Relaxed crystal structures

GdPt2Sn (P63/mmc), relaxed in r2SCAN:
{"group": "P6_3/mmc", "cell": {"a": 4.545, "c": 9.158}, "sites": [["Gd", "2c", "1/3", "2/3", 0.25], ["Sn", "2a", 0, 0, 0], ["Pt", "4f", "1/3", "2/3", 0.5877]]}

GdIrSn (P-62m), relaxed in r2SCAN:
{"group": "P-62m", "cell": {"a": 7.369, "c": 4.104}, "sites": [["Gd", "3f", 0.5907, 0, 0], ["Sn", "3g", 0.2532, 0, 0.5], ["Ir", "2d", "1/3", "2/3", 0.5], ["Ir", "1a", 0, 0, 0]]}

GdRh6SnB2 (Fm-3m), relaxed in r2SCAN:
{"group": "Fm-3m", "cell": {"a": 8.3}, "sites": [["Gd", "4a", 0, 0, 0], ["Sn", "4b", 0.5, 0.5, 0.5], ["B", "8c", 0.25, 0.25, 0.25], ["Rh", "24d", 0, 0.25, 0.25]]}

YRh6SnB2 (Fm-3m), relaxed in r2SCAN:
{"group": "Fm-3m", "cell": {"a": 8.283}, "sites": [["Y", "4a", 0, 0, 0], ["Sn", "4b", 0.5, 0.5, 0.5], ["B", "8c", 0.25, 0.25, 0.25], ["Rh", "24d", 0, 0.25, 0.25]]}

GdRu6SnC2 (Fm-3m), relaxed in r2SCAN:
{"group": "Fm-3m", "cell": {"a": 8.212}, "sites": [["Gd", "4a", 0, 0, 0], ["Sn", "4b", 0.5, 0.5, 0.5], ["C", "8c", 0.25, 0.25, 0.25], ["Ru", "24d", 0, 0.25, 0.25]]}

GdRh6SnB2 (P4/mmm), relaxed in r2SCAN:
{"group": "P4/mmm", "cell": {"a": 4.143, "c": 8.341}, "sites": [["Gd", "1a", 0, 0, 0], ["Sn", "1b", 0, 0, 0.5], ["Rh", "1c", 0.5, 0.5, 0], ["Rh", "1d", 0.5, 0.5, 0.5], ["Rh", "4i", 0, 0.5, 0.2663], ["B", "2h", 0.5, 0.5, 0.2448]]}

GdIr6SnB2 (P4/mmm), relaxed in PBE:
{"group": "P4/mmm", "cell": {"a": 4.203, "c": 8.46}, "sites": [["Gd", "1a", 0, 0, 0], ["Sn", "1b", 0, 0, 0.5], ["Ir", "1c", 0.5, 0.5, 0], ["Ir", "1d", 0.5, 0.5, 0.5], ["Ir", "4i", 0, 0.5, 0.2648], ["B", "2h", 0.5, 0.5, 0.2452]]}

GdIr4Sn (F-43m), relaxed in r2SCAN:
{"group": "F-43m", "cell": {"a": 7.514}, "sites": [["Gd", "4a", 0, 0, 0], ["Sn", "4c", 0.25, 0.25, 0.25], ["Ir", "16e", 0.6244, 0.6244, 0.6244]]}

GdNiSn (Pnma), relaxed in r2SCAN:
{"group": "Pnma", "cell": {"a": 7.235, "b": 4.484, "c": 7.628}, "sites": [["Gd", "4c", 0.0168, 0.25, 0.6988], ["Ni", "4c", 0.302, 0.25, 0.4146], ["Sn", "4c", 0.1853, 0.25, 0.0873]]}

GdRu6SnB2 (P4/mmm), relaxed in PBE:
{"group": "P4/mmm", "cell": {"a": 4.178, "c": 8.335}, "sites": [["Gd", "1a", 0, 0, 0], ["Sn", "1b", 0, 0, 0.5], ["Ru", "1c", 0.5, 0.5, 0], ["Ru", "1d", 0.5, 0.5, 0.5], ["Ru", "4i", 0, 0.5, 0.2668], ["B", "2h", 0.5, 0.5, 0.2467]]}

GdPt8Sn (P4/m), relaxed in PBE:
{"group": "P4/m", "cell": {"a": 6.414, "c": 4.162}, "sites": [["Gd", "1a", 0, 0, 0], ["Sn", "1d", 0.5, 0.5, 0.5], ["Pt", "4j", 0.197, 0.406, 0], ["Pt", "4k", 0.6928, 0.9019, 0.5]]}

GdPt8Sn (Amm2), relaxed in r2SCAN:
{"group": "Amm2", "cell": {"a": 4.045, "b": 4.064, "c": 20.186}, "sites": [["Gd", "2a", 0, 0, 0], ["Sn", "2a", 0, 0, 0.2039], ["Pt", "2b", 0.5, 0, 0.5005], ["Pt", "2b", 0.5, 0, 0.1049], ["Pt", "2a", 0, 0, 0.6049], ["Pt", "2b", 0.5, 0, 0.7021], ["Pt", "2b", 0.5, 0, 0.3006], ["Pt", "2a", 0, 0, 0.7975], ["Pt", "2a", 0, 0, 0.3986], ["Pt", "2b", 0.5, 0, 0.8946]]}
